Relaxed structures from a DFT study of interstitial B in YAl3N4 (Cm)

They can include metastable forms and reference structures, such as a clean host or a free molecule. Learned potentials proposed many of the starting structures, and made any amorphous part.

A periodic cell (Al54BN72Y18, charge -3), relaxed in r2SCAN:
145
Lattice="-6.4205 -3.2708 -10.0826 -5.9223 -11.4476 0.0128 -11.8446 6.5415 0.0256" pbc="T T T"
Y -12.288 -8.26 -10.066
Y -18.318 -3.285 -10.051
Y -23.839 -8.038 -9.984
Y -18.342 -6.563 -10.019
N -21.869 -6.524 -9.68
B -21.29 -7.883 -8.812
N -12.131 -6.579 -8.782
N -12.181 -3.269 -8.797
N -18.089 -1.599 -8.767
N -12.174 0.062 -8.785
N -12.105 -9.9 -8.7
N -17.909 -8.153 -8.683
N -18.12 -4.896 -8.687
N -18.189 1.673 -8.742
N -12.406 -13.006 -8.576
N -15.343 -9.834 -8.599
N -9.488 -8.212 -8.594
N -15.367 -6.521 -8.599
N -9.527 -4.908 -8.644
N -15.437 -3.263 -8.609
N -9.577 -1.631 -8.611
N -15.433 0.04 -8.628
Al -16.261 -8.18 -7.96
Al -10.436 -6.565 -8.016
Al -16.396 -4.906 -7.982
Al -10.488 -3.271 -8.024
Al -16.389 -1.593 -8.012
Al -10.475 0.036 -8.019
Al -16.464 1.741 -8.029
Al -10.644 -12.847 -7.85
Al -10.496 -9.807 -7.777
Al -13.616 -6.533 -7.673
Al -13.655 -3.259 -7.684
Al -13.66 0.052 -7.676
Al -13.608 -9.849 -7.599
Al -19.441 -8.074 -7.602
Al -7.784 -4.874 -7.646
Al -19.537 -1.614 -7.605
N -9.499 -11.344 -7.524
Al -7.891 -1.616 -7.53
Al -19.491 -4.879 -7.397
N -13.505 -8.141 -6.683
N -7.624 -6.517 -6.667
N -13.472 -4.895 -6.719
N -13.515 -1.611 -6.725
N -13.485 1.666 -6.669
N -7.734 -3.292 -6.571
N -19.302 -3.154 -6.564
N -13.639 -11.393 -6.502
N -19.238 -6.546 -6.509
N -10.989 -6.545 -6.15
N -11.049 -3.265 -6.178
N -11.05 0.007 -6.174
N -16.851 -8.215 -6.076
N -16.889 -4.885 -6.104
N -16.907 -1.568 -6.137
N -17.018 1.669 -6.117
N -11.161 -9.745 -5.956
N -5.324 -1.618 -5.973
Al -11.882 -4.927 -5.683
Al -11.919 -1.625 -5.696
Al -11.931 -8.13 -5.563
Al -6.088 -3.267 -5.573
Al -17.759 -3.228 -5.576
Al -17.852 0.027 -5.625
Al -11.903 1.641 -5.631
Al -12.01 -11.417 -5.475
Al -17.725 -6.57 -5.51
Y -20.994 -6.532 -5.2
Y -9.088 -9.908 -5.125
Y -14.952 -4.987 -5.111
Y -14.983 -1.603 -5.096
Y -15.047 1.67 -5.126
Y -14.942 -8.308 -5.038
Y -9.071 -6.601 -5.02
Y -9.198 -3.334 -4.97
Y -9.215 -0.065 -4.957
N -14.834 -3.3 -3.854
N -14.854 -6.64 -3.773
N -14.858 0.049 -3.751
N -14.893 3.292 -3.757
N -8.92 -11.527 -3.732
N -8.941 -8.263 -3.702
N -12.15 -4.974 -3.692
N -12.162 -1.645 -3.675
N -12.205 -8.211 -3.551
N -6.31 -6.551 -3.62
N -8.957 -4.978 -3.645
N -18.135 -3.305 -3.623
N -8.96 -1.706 -3.63
N -12.198 1.599 -3.569
N -8.958 1.556 -3.624
N -18.093 -6.614 -3.548
N -6.306 -3.308 -3.511
N -6.298 -0.021 -3.468
Al -13.074 -3.325 -3.17
Al -7.226 -8.226 -2.961
Al -13.158 -6.61 -3.002
Al -13.178 -0.034 -2.976
Al -13.199 3.244 -2.985
Al -19.053 -4.967 -2.928
Al -7.25 -4.936 -2.922
Al -7.256 -1.674 -2.909
Al -7.256 1.594 -2.9
Al -16.384 -3.341 -2.766
Al -16.364 -0.017 -2.661
Al -10.406 -8.235 -2.579
Al -16.341 -6.613 -2.644
Al -4.486 -3.289 -2.615
Al -4.462 -0.04 -2.607
Al -10.435 -4.971 -2.544
Al -10.448 -1.686 -2.531
Al -10.46 1.601 -2.549
N -16.241 -4.955 -1.836
N -16.273 -1.697 -1.841
N -10.227 -9.866 -1.591
N -10.32 -6.61 -1.551
N -4.4 -4.955 -1.631
N -4.33 -1.662 -1.611
N -10.353 -0.045 -1.555
N -10.31 3.237 -1.608
N -10.347 -3.326 -1.541
N -13.536 -3.388 -1.424
N -13.732 -6.605 -1.215
N -7.725 -8.201 -1.068
N -13.804 -0.163 -1.099
N -1.752 -0.033 -1.069
N -13.754 3.19 -1.101
N -7.813 -4.94 -1.05
N -7.829 -1.662 -1.045
N -7.81 1.61 -1.038
Al -14.675 -2.01 -0.887
Al -14.613 -4.87 -0.826
Al -2.714 -1.639 -0.583
Al -14.638 1.539 -0.574
Al -8.7 3.28 -0.594
Al -8.599 -9.856 -0.548
Al -8.678 -6.598 -0.536
Al -8.715 -3.303 -0.531
Al -8.715 -0.019 -0.535
Y -5.716 -8.284 -0.004
Y -11.905 -6.45 0.016
Y -5.855 -1.66 -0.034
Y -5.832 1.67 -0.024
Y -11.824 3.324 -0.019

A periodic cell (Al27BN36Y9, charge -3), relaxed in r2SCAN:
73
Lattice="0 -9.8123 0 9.1326 0 5.0285 -8.6343 -4.9061 5.0669" pbc="T T T"
N 0.158 -4.941 1.38
N 0.097 -1.582 1.38
N 2.724 -3.201 2.288
N 2.621 -9.705 2.387
Al -1.427 -8.164 2.425
Al 1.777 -7.928 2.381
Al 1.693 -4.825 2.448
Al 1.658 -1.6 2.377
Al -1.396 -4.893 2.504
Al -1.428 -1.635 2.462
Al 4.629 -3.232 2.623
Al 4.682 -6.487 2.711
N 2.798 -6.361 2.712
N -1.397 -9.797 3.436
N -1.432 -6.533 3.488
N -4.637 -3.389 3.523
N -1.424 -3.245 3.479
N 4.935 -1.562 3.478
Al -5.494 -8.317 3.562
N 4.959 -8.17 3.56
N -4.674 -6.692 3.627
N 4.96 -4.823 3.569
N -4.748 -10.009 3.777
Al -5.689 -11.776 4.046
Al -5.581 -5.016 3.993
N 0.954 -8.12 4.104
N 0.99 -11.412 4.16
N 0.926 -4.843 4.188
Al 0.17 -9.774 4.538
Al 6.511 -4.891 4.518
Al 6.513 -1.587 4.473
Al 6.524 -8.218 4.557
Al 0.141 -6.502 4.597
Al 0.129 -3.221 4.61
Y 3.139 -8.202 4.792
Y 3.116 -4.954 4.798
Y 3.152 -1.613 4.775
Y -3.041 -13.137 5.127
Y -8.446 -11.562 5.147
Y -2.909 -9.818 5.056
Y -8.425 -8.147 5.075
Y -2.99 -6.48 5.104
Y -8.253 -14.54 5.218
N -6.442 -12.863 5.58
B -5.632 -14.199 5.982
N 3.299 -3.247 6.113
N 3.292 -9.822 6.243
N 3.319 -6.583 6.187
N -2.684 -11.438 6.417
N -2.671 -8.159 6.385
N -2.445 -4.906 6.445
N 6.084 -4.941 6.414
N 6.052 -1.669 6.387
N -0.037 -13.042 6.532
N -0.091 -9.806 6.497
N 5.97 -8.247 6.471
N -0.019 -6.577 6.528
Al 5.06 -3.311 6.827
Al 5.045 -9.94 6.923
Al 5.079 -6.568 6.877
Al -0.944 -8.164 7.149
Al -0.945 -11.459 7.174
Al -0.793 -4.901 7.219
Al 1.761 -3.293 7.22
Al 1.698 -9.887 7.26
Al 1.753 -6.561 7.253
Al -3.918 -14.634 7.597
N 1.861 -4.937 8.15
N 1.824 -11.486 8.216
N 1.88 -8.233 8.215
N -1.269 -11.441 9.072
N -1.24 -8.153 9.057
N -1.159 -4.9 9.107

A periodic cell (Al54BN72Y18, charge -3), relaxed in r2SCAN:
145
Lattice="-6.4205 -3.2708 -10.0826 -5.9223 -11.4476 0.0128 -11.8446 6.5415 0.0256" pbc="T T T"
Y -12.154 -11.646 -10.036
Y -23.782 -7.967 -9.963
Y -18.528 -6.592 -9.999
N -22.008 -6.287 -9.535
B -21.152 -7.61 -9.153
N -12.116 -6.624 -8.811
N -12.163 -3.318 -8.829
N -18.067 -1.557 -8.809
N -12.149 0.047 -8.82
N -12.059 -9.984 -8.709
N -17.943 -8.183 -8.68
N -18.113 -4.905 -8.725
N -9.484 -4.929 -8.661
N -9.58 -1.651 -8.654
N -18.076 1.763 -8.724
N -15.333 -9.839 -8.629
N -9.47 -8.237 -8.603
N -15.365 -6.535 -8.61
N -15.432 -3.262 -8.629
N -15.412 0.077 -8.619
Al -10.467 -3.293 -8.059
Al -16.279 -8.191 -7.983
Al -10.421 -6.584 -8.037
Al -16.394 -4.921 -8.02
Al -16.378 -1.584 -8.03
Al -10.449 0.011 -8.049
Al -16.439 1.706 -7.87
Al -10.454 -9.833 -7.769
Al -10.456 -12.847 -7.68
N -21.485 -8.06 -7.692
Al -13.607 -6.557 -7.698
Al -7.733 -4.86 -7.671
Al -13.64 -3.282 -7.714
Al -7.734 -1.635 -7.721
Al -13.615 0.035 -7.688
Al -13.596 -9.863 -7.632
Al -19.478 -8.11 -7.564
Al -19.511 -1.601 -7.632
N -9.417 -11.328 -7.375
Al -19.413 -4.878 -7.373
N -13.477 -1.637 -6.766
N -13.484 -8.17 -6.713
N -7.609 -6.504 -6.695
N -13.46 -4.918 -6.749
N -7.65 -3.253 -6.657
N -13.43 1.612 -6.66
N -13.562 -11.441 -6.608
N -19.252 -3.128 -6.593
N -19.225 -6.568 -6.517
N -10.985 -6.549 -6.17
N -11.02 -3.283 -6.2
N -16.889 -1.558 -6.153
N -10.996 -0.022 -6.19
N -16.832 -8.238 -6.088
N -16.901 -4.9 -6.136
N -11.134 -9.741 -5.96
N -5.322 -1.591 -5.95
N -17.042 1.621 -6.022
Al -11.876 -4.929 -5.701
Al -11.892 -1.641 -5.717
Al -11.914 -8.137 -5.585
Al -6.02 -6.536 -5.616
Al -6.064 -3.265 -5.568
Al -17.731 -3.216 -5.589
Al -11.864 1.606 -5.634
Al -11.986 -11.396 -5.483
Al -17.712 -6.599 -5.529
Y -20.953 -6.544 -5.171
Y -9.038 -9.907 -5.146
Y -14.922 -8.301 -5.056
Y -14.958 -4.979 -5.147
Y -9.138 -3.319 -5.05
Y -14.956 -1.562 -5.141
Y -15.022 1.689 -5.141
Y -9.066 -6.594 -5.04
Y -9.136 -0.079 -5.026
N -14.896 -3.271 -3.923
N -14.871 -6.623 -3.79
N -14.898 0.062 -3.751
N -8.912 -11.518 -3.727
N -8.945 -8.249 -3.724
N -12.197 -4.962 -3.715
N -8.995 -4.944 -3.685
N -18.166 -3.299 -3.658
N -9.003 -1.713 -3.663
N -12.207 -1.639 -3.71
N -8.971 1.542 -3.662
N -14.904 3.28 -3.736
N -12.219 -8.218 -3.585
N -18.114 -6.635 -3.578
N -6.361 -6.544 -3.625
N -12.212 1.588 -3.579
N -6.336 -3.296 -3.522
N -6.324 -0.019 -3.483
Al -13.135 -3.296 -3.206
Al -13.153 -6.617 -3.053
Al -7.236 -8.22 -2.959
Al -13.211 -0.032 -2.99
Al -13.204 3.227 -2.981
Al -19.039 -4.971 -2.931
Al -7.292 -4.923 -2.938
Al -7.299 -1.673 -2.924
Al -7.273 1.593 -2.916
Al -16.425 -3.316 -2.818
Al -16.382 -6.616 -2.689
Al -16.421 0 -2.684
Al -10.404 -8.241 -2.602
Al -10.469 -4.945 -2.572
Al -4.512 -3.289 -2.619
Al -10.491 -1.699 -2.555
Al -4.464 -0.037 -2.621
Al -10.473 1.588 -2.581
N -16.313 -4.939 -1.898
N -16.388 -1.679 -1.858
N -10.22 -9.867 -1.609
N -10.325 -6.603 -1.594
N -4.432 -4.943 -1.63
N -4.34 -1.658 -1.618
N -10.377 -0.048 -1.578
N -10.318 3.235 -1.635
N -13.703 -3.336 -1.493
N -10.434 -3.33 -1.537
N -13.711 -6.64 -1.268
N -7.727 -8.198 -1.075
N -7.842 -4.928 -1.072
N -7.874 -1.67 -1.067
N -13.839 -0.162 -1.107
N -1.718 -0.057 -1.076
N -7.821 1.61 -1.053
N -13.738 3.184 -1.092
Al -14.62 -4.976 -1.005
Al -14.778 -1.931 -0.922
Al -8.689 -6.602 -0.572
Al -2.715 -1.642 -0.602
Al -8.738 -0.021 -0.558
Al -14.656 1.548 -0.579
Al -8.705 3.277 -0.617
Al -8.577 -9.87 -0.546
Al -8.781 -3.309 -0.544
Y -5.889 -1.705 -0.066
Y -11.886 -6.459 -0.012
Y -5.901 -5.053 0.006
Y -11.912 -0.008 0.014
Y -5.827 1.639 -0.043
Y -11.795 3.4 -0.023

A periodic cell (Al54BN72Y18, charge -2, atomic moments summing to 0.6 μB), relaxed in r2SCAN:
145
Lattice="-6.4205 -3.2708 -10.0826 -5.9223 -11.4476 0.0128 -11.8446 6.5415 0.0256" pbc="T T T"
Y -18.434 -9.697 -10.012
Y -23.932 -8.171 -9.996
Y -18.43 -6.648 -10.005
N -20.12 -8.237 -9.086
N -12.123 -9.822 -8.753
B -21.536 -8.187 -8.765
N -12.131 -6.531 -8.767
N -12.198 -3.242 -8.766
N -18.133 -1.671 -8.756
N -12.173 0.061 -8.754
N -12.331 -13.013 -8.727
N -17.639 -8.173 -8.735
N -18.083 -4.951 -8.744
N -18.242 1.561 -8.719
N -15.27 -9.875 -8.597
N -9.5 -8.166 -8.646
N -15.27 -6.487 -8.586
N -21.349 -4.877 -8.596
N -9.549 -4.89 -8.628
N -15.442 -3.277 -8.609
N -9.56 -1.63 -8.624
N -15.466 -0.039 -8.588
Al -10.625 -12.983 -7.984
Al -10.435 -9.805 -8.008
Al -16.073 -8.18 -7.973
Al -10.453 -6.538 -8.012
Al -16.378 -4.937 -8.003
Al -10.503 -3.255 -8.005
Al -16.431 -1.657 -8.011
Al -10.466 0.039 -8.009
Al -16.561 1.542 -7.914
Al -13.58 -9.858 -7.623
Al -19.065 -8.206 -7.553
Al -13.576 -6.498 -7.627
Al -19.565 -4.944 -7.625
Al -7.827 -4.913 -7.632
Al -13.668 -3.25 -7.648
Al -19.6 -1.651 -7.626
Al -7.831 -1.626 -7.623
Al -13.657 0.03 -7.644
N -13.512 -8.175 -6.691
N -13.501 -4.873 -6.655
N -19.473 -3.3 -6.653
N -13.523 -1.615 -6.67
N -13.537 -11.441 -6.586
N -19.337 -6.559 -6.625
N -7.7 -6.575 -6.637
N -7.673 -3.268 -6.636
N -13.418 1.618 -6.606
N -11.022 -9.815 -6.123
N -16.913 -8.194 -6.089
N -11.06 -6.537 -6.146
N -16.936 -4.893 -6.128
N -11.043 -3.258 -6.139
N -17.022 -1.634 -6.14
N -5.172 -1.608 -6.094
N -10.997 -0.015 -6.132
N -17.099 1.58 -6.045
Al -11.936 -11.439 -5.562
Al -11.914 -8.187 -5.628
Al -6.093 -6.571 -5.591
Al -17.783 -6.535 -5.565
Al -11.924 -4.887 -5.618
Al -17.861 -3.28 -5.625
Al -6.054 -3.266 -5.614
Al -11.927 -1.619 -5.631
Al -11.868 1.603 -5.56
Y -15.068 1.689 -5.162
Y -20.926 -6.552 -5.108
Y -15.012 -4.89 -5.063
Y -15.068 -1.565 -5.112
Y -9.086 -9.826 -5.026
Y -14.983 -8.235 -5.046
Y -9.169 -6.535 -5.01
Y -9.147 -3.277 -5.009
Y -9.109 -0.03 -5.006
N -14.905 -6.567 -3.784
N -14.916 -3.193 -3.799
N -8.961 -11.492 -3.71
N -9.016 -8.178 -3.687
N -9.027 -4.904 -3.653
N -14.937 0.077 -3.749
N -8.983 1.604 -3.664
N -14.929 3.271 -3.739
N -12.235 -8.203 -3.612
N -18.165 -6.569 -3.593
N -6.368 -6.544 -3.573
N -12.251 -4.895 -3.612
N -18.204 -3.25 -3.622
N -6.344 -3.27 -3.563
N -9.005 -1.659 -3.649
N -12.232 -1.597 -3.615
N -6.321 -0.005 -3.557
N -12.224 1.63 -3.563
Al -7.306 -8.176 -2.958
Al -13.202 -6.572 -3.011
Al -13.212 -3.21 -3.027
Al -13.237 0.027 -2.984
Al -13.219 3.266 -2.982
Al -19.083 -4.922 -2.916
Al -7.316 -4.904 -2.932
Al -7.294 -1.646 -2.93
Al -7.277 1.622 -2.938
Al -16.388 -6.558 -2.655
Al -16.409 -3.243 -2.68
Al -10.48 -8.181 -2.559
Al -4.544 -3.264 -2.619
Al -16.412 0.029 -2.619
Al -4.524 -0.019 -2.612
Al -10.478 1.629 -2.578
Al -10.508 -4.903 -2.534
Al -10.497 -1.642 -2.547
N -16.31 -4.894 -1.824
N -16.31 -1.617 -1.659
N -10.318 -9.842 -1.608
N -10.423 -6.556 -1.555
N -4.459 -4.895 -1.622
N -4.396 -1.635 -1.617
N -10.353 0.006 -1.578
N -10.368 3.274 -1.632
N -10.42 -3.263 -1.537
N -13.819 -6.601 -1.251
N -13.804 -3.184 -1.256
N -7.875 -8.175 -1.103
N -7.891 -4.909 -1.071
N -7.854 -1.638 -1.073
N -13.804 0.014 -1.12
N -1.823 -0.003 -1.08
N -7.839 1.633 -1.074
N -13.79 3.266 -1.115
Al -14.64 -4.872 -0.76
Al -8.689 -9.845 -0.571
Al -2.834 -4.901 -0.612
Al -14.692 -1.643 -0.643
Al -2.767 -1.609 -0.592
Al -8.734 0.004 -0.557
Al -8.751 3.288 -0.626
Al -8.783 -6.553 -0.549
Al -8.774 -3.263 -0.534
Y -5.94 -8.165 -0.042
Y -5.947 -4.906 0.005
Y -5.904 -1.618 -0.015
Y -11.884 -0.055 -0.007
Y -5.891 1.691 -0.009
Y -11.869 3.243 -0.023

A periodic cell (Al27BN36Y9, charge -2, atomic moments summing to 0.5 μB), relaxed in r2SCAN:
73
Lattice="0 -9.8123 0 9.1326 0 5.0285 -8.6343 -4.9061 5.0669" pbc="T T T"
Y -0.14 -9.882 0.086
Y -0.139 -3.147 0.086
N 0.185 -8.155 1.307
N 0.185 -4.875 1.306
N 0.473 -1.607 1.432
Al 1.893 -8.161 2.066
Al 1.894 -4.867 2.065
Al 2.11 -1.607 2.164
N -3.246 -11.42 2.497
Al -1.255 -8.155 2.469
Al -1.256 -4.871 2.468
Al -1.09 -1.605 2.481
N 4.722 -1.605 3.094
N -0.989 -9.768 3.448
N 4.749 -8.139 3.374
N -1.139 -6.512 3.435
N 4.749 -4.886 3.375
N -0.989 -3.258 3.445
N 1.393 -8.129 3.948
N 1.393 -4.898 3.947
N -4.69 -6.514 4.004
N 1.547 -1.608 4.043
N -4.761 -13.128 4.081
N -4.765 -9.71 4.077
Al 6.368 -1.606 4.08
Al 6.364 -8.178 4.349
Al 6.364 -4.847 4.351
Al -5.551 -11.419 4.516
Al 0.576 -9.809 4.487
Al 0.476 -6.513 4.452
Al 0.575 -3.219 4.485
Al -5.611 -8.123 4.559
Al -5.609 -4.905 4.56
Y -2.685 -9.856 4.844
Y -2.679 -3.172 4.845
Y 3.301 -8.159 5.039
Y -2.704 -6.514 5.002
Y 3.299 -4.87 5.04
Y 3.585 -1.608 5.064
B 6.392 -1.596 6.101
N -2.502 -8.237 6.221
N -2.503 -4.792 6.221
N -2.539 -11.42 6.306
N 3.349 -9.772 6.419
N 0.134 -6.514 6.432
N 3.355 -6.515 6.405
N 3.35 -3.254 6.42
N -5.744 -14.645 6.533
N -5.806 -11.42 6.534
N 0.181 -9.81 6.467
N -5.744 -8.195 6.534
N 0.18 -3.216 6.465
N 6.04 -8.149 6.59
N 6.04 -4.873 6.59
Al -0.802 -8.209 6.992
Al -0.8 -4.819 6.991
Al -0.832 -11.418 7.061
Al 5.054 -6.513 7.175
Al 4.979 -9.74 7.279
Al 4.98 -3.286 7.285
Al -4.012 -11.419 7.44
Al -3.98 -8.212 7.36
Al -3.98 -4.813 7.358
Al 1.872 -9.778 7.522
Al 1.848 -6.513 7.517
Al 1.873 -3.248 7.522
N 1.997 -11.419 8.489
N 1.905 -8.132 8.533
N 1.907 -4.894 8.531
N -1.39 -8.205 8.772
N -1.388 -4.82 8.771
N -1.41 -11.417 8.951
Y 0.498 -11.421 10.067

A periodic cell (Al54BN72Y18, charge -2, atomic moments summing to 0.4 μB), relaxed in r2SCAN:
145
Lattice="-6.4205 -3.2708 -10.0826 -5.9223 -11.4476 0.0128 -11.8446 6.5415 0.0256" pbc="T T T"
Y -6.596 -3.368 -10.011
Y -18.417 0.104 -9.989
B -9.205 -4.928 -9.026
N -12.159 -13.102 -8.771
N -12.188 -9.814 -8.767
N -18.043 -8.182 -8.757
N -18.079 -4.893 -8.76
N -18.068 -1.602 -8.751
N -12.221 -6.541 -8.699
N -12.199 -3.295 -8.687
N -12.121 -0.039 -8.745
N -15.411 -9.825 -8.631
N -21.252 -8.152 -8.567
N -9.522 -8.171 -8.559
N -15.417 -6.537 -8.615
N -21.35 -4.9 -8.594
N -15.417 -3.27 -8.606
N -9.499 -1.665 -8.582
N -15.323 -0.027 -8.587
N -17.858 1.638 -8.636
Al -10.49 -9.81 -8.01
Al -16.353 -8.182 -8.002
Al -22.303 -6.559 -7.992
Al -16.38 -4.899 -7.999
Al -16.363 -1.612 -7.994
Al -10.426 -0.028 -7.988
Al -16.224 1.633 -7.952
Al -10.583 -6.582 -7.845
Al -10.555 -3.256 -7.835
Al -13.663 -9.821 -7.638
Al -19.514 -8.162 -7.633
Al -13.684 -6.534 -7.597
Al -19.56 -4.897 -7.647
N -9.669 -4.93 -7.581
Al -7.586 -4.917 -7.59
Al -13.67 -3.28 -7.592
Al -7.709 -1.655 -7.642
Al -19.547 -1.621 -7.624
Al -13.599 -0.032 -7.629
N -13.533 -11.458 -6.667
N -19.41 -6.528 -6.67
N -19.413 -3.271 -6.67
N -13.466 1.633 -6.695
N -13.596 -8.208 -6.625
N -7.484 -6.589 -6.625
N -13.569 -4.906 -6.586
N -7.489 -3.243 -6.645
N -13.53 -1.619 -6.595
N -5.077 -1.619 -6.159
N -11.078 -9.815 -6.143
N -16.943 -8.174 -6.141
N -16.943 -4.902 -6.141
N -16.896 -1.651 -6.127
N -10.991 -0.003 -6.107
N -16.863 1.622 -6.062
N -11.181 -6.62 -5.99
N -11.13 -3.21 -5.97
Al -11.921 -11.456 -5.644
Al -17.825 -6.535 -5.632
Al -17.82 -3.258 -5.633
Al -5.93 -3.278 -5.624
Al -17.775 -0.016 -5.579
Al -11.877 1.625 -5.638
Al -11.999 -8.221 -5.548
Al -11.961 -4.906 -5.543
Al -11.936 -1.598 -5.527
Y -9.127 -6.48 -5.172
Y -9.114 -9.721 -5.141
Y -20.916 -6.528 -5.072
Y -9.074 -3.292 -5.123
Y -14.934 1.567 -5.06
Y -15.062 -8.172 -4.99
Y -15.063 -4.924 -4.981
Y -15.02 -1.667 -4.988
Y -9.052 -0.012 -5.01
N -8.969 -11.364 -3.839
N -8.991 -8.104 -3.755
N -14.872 3.237 -3.799
N -8.979 -4.912 -3.729
N -8.942 -1.684 -3.695
N -6.35 0.024 -3.654
N -8.99 1.638 -3.664
N -18.138 -6.534 -3.627
N -14.929 -6.548 -3.62
N -6.279 -6.548 -3.577
N -14.908 -3.299 -3.624
N -6.304 -3.307 -3.634
N -18.121 -3.235 -3.619
N -14.887 -0.028 -3.649
N -12.201 1.607 -3.617
N -12.275 -8.189 -3.533
N -12.251 -4.908 -3.501
N -12.238 -1.624 -3.506
Al -19.094 -4.846 -3.057
Al -7.288 -8.153 -3.004
Al -7.269 -4.918 -2.987
Al -7.218 -1.66 -2.952
Al -13.156 3.236 -3.049
Al -13.219 -6.543 -2.895
Al -13.204 -3.279 -2.897
Al -13.188 -0.003 -2.913
Al -7.284 1.639 -2.931
Al -4.559 0.044 -2.752
Al -4.54 -3.303 -2.731
Al -10.464 -8.15 -2.626
Al -10.441 -4.904 -2.592
Al -10.426 -1.655 -2.588
Al -16.385 -0.002 -2.566
Al -16.414 -6.544 -2.508
Al -16.401 -3.282 -2.526
Al -10.46 1.631 -2.549
N -4.46 -1.621 -1.927
N -10.369 -9.809 -1.67
N -10.345 -6.536 -1.597
N -4.425 -4.887 -1.646
N -10.283 -3.273 -1.591
N -16.256 -1.628 -1.566
N -10.28 -0.029 -1.596
N -16.339 -4.907 -1.501
N -10.403 3.254 -1.525
N -1.915 0.06 -1.331
N -13.748 3.222 -1.286
N -7.863 -8.186 -1.131
N -7.817 -4.919 -1.105
N -7.699 -1.642 -1.058
N -7.823 1.635 -1.063
N -13.79 -6.544 -1.036
N -13.771 -3.273 -1.039
Al -2.806 -1.629 -0.956
N -13.756 0.018 -1.049
Al -8.739 -9.852 -0.679
Al -8.723 -6.545 -0.588
Al -8.658 -3.252 -0.571
Al -8.659 -0.033 -0.555
Al -14.647 1.688 -0.62
Al -14.688 -4.906 -0.506
Al -14.644 -1.624 -0.534
Al -8.754 3.258 -0.526
Y -5.942 -8.199 -0.023
Y -11.839 -6.567 0.018
Y -5.892 -4.882 -0.006
Y -11.807 -3.272 -0.007
Y -5.625 -1.643 0
Y -11.797 0.035 -0.006
Y -5.875 1.589 0.005

A periodic cell (Al27BN36Y9, charge -2, atomic moments summing to 0.5 μB), relaxed in r2SCAN:
73
Lattice="0 -9.8123 0 9.1326 0 5.0285 -8.6343 -4.9061 5.0669" pbc="T T T"
N -0.039 -7.973 1.278
N 0.094 -4.801 1.365
N 0.087 -1.584 1.381
Al 1.684 -7.934 2.015
Al 1.812 -4.84 2.092
Al 1.76 -1.71 2.189
Al -1.43 -8.115 2.441
Al -1.418 -4.868 2.448
Al -1.365 -11.436 2.506
N 3.005 -10.194 2.587
Al 4.865 -0.1 2.68
N -1.271 -9.749 3.417
N 4.887 -8.153 3.436
N 4.747 -4.92 3.404
N -1.321 -6.483 3.466
N -1.361 -3.282 3.504
N 5.006 -1.79 3.549
N -4.628 -6.602 3.773
N -4.682 -3.223 3.775
N -4.668 -9.813 3.871
N 1.149 -8.098 3.897
N 1.05 -11.52 4.016
N 1.224 -4.886 3.963
Al -5.526 -4.946 4.219
Al -5.553 -11.45 4.385
Al 0.334 -9.794 4.427
Al -5.522 -8.173 4.368
Al 6.352 -4.904 4.43
Al 6.443 -8.177 4.49
Al 0.312 -6.51 4.472
Al 0.265 -3.302 4.533
Al 6.509 -1.675 4.566
Y 3.162 -1.585 4.739
Y 3.172 -8.248 4.792
Y -2.765 -9.838 4.998
Y 3.198 -4.907 4.984
Y -8.354 -14.621 5.113
Y -8.526 -8.087 5.051
Y -2.822 -6.525 5.072
Y -2.909 -3.381 5.104
N 3.342 -9.842 6.231
N 3.341 -6.633 6.213
N 3.343 -3.188 6.211
B -5.887 -14.507 6.306
N -2.578 -11.478 6.328
N -2.551 -8.213 6.352
N 6.012 -8.191 6.448
N 5.987 -4.907 6.416
N -5.843 -11.302 6.519
N 0.089 -9.819 6.463
N -5.831 -8.167 6.539
N 0.102 -6.581 6.477
N -2.45 -4.972 6.47
N 0.087 -3.28 6.517
N 6.075 -1.625 6.508
Al 5.033 -9.825 7.024
Al 5.036 -6.593 6.986
Al 5.032 -3.21 7.001
Al -0.87 -11.469 7.083
Al -0.843 -8.199 7.113
Al -0.757 -4.933 7.191
Al 1.877 -6.589 7.349
Al 1.884 -9.828 7.377
Al 1.888 -3.24 7.363
Al -4.006 -11.452 7.504
Al -3.979 -8.19 7.522
N 1.982 -4.921 8.227
N 1.981 -11.446 8.398
N 2.011 -8.203 8.384
N -1.4 -11.426 8.954
N -1.287 -8.247 9.01
N -1.274 -4.921 9.075
Y 0.493 -11.289 10.01
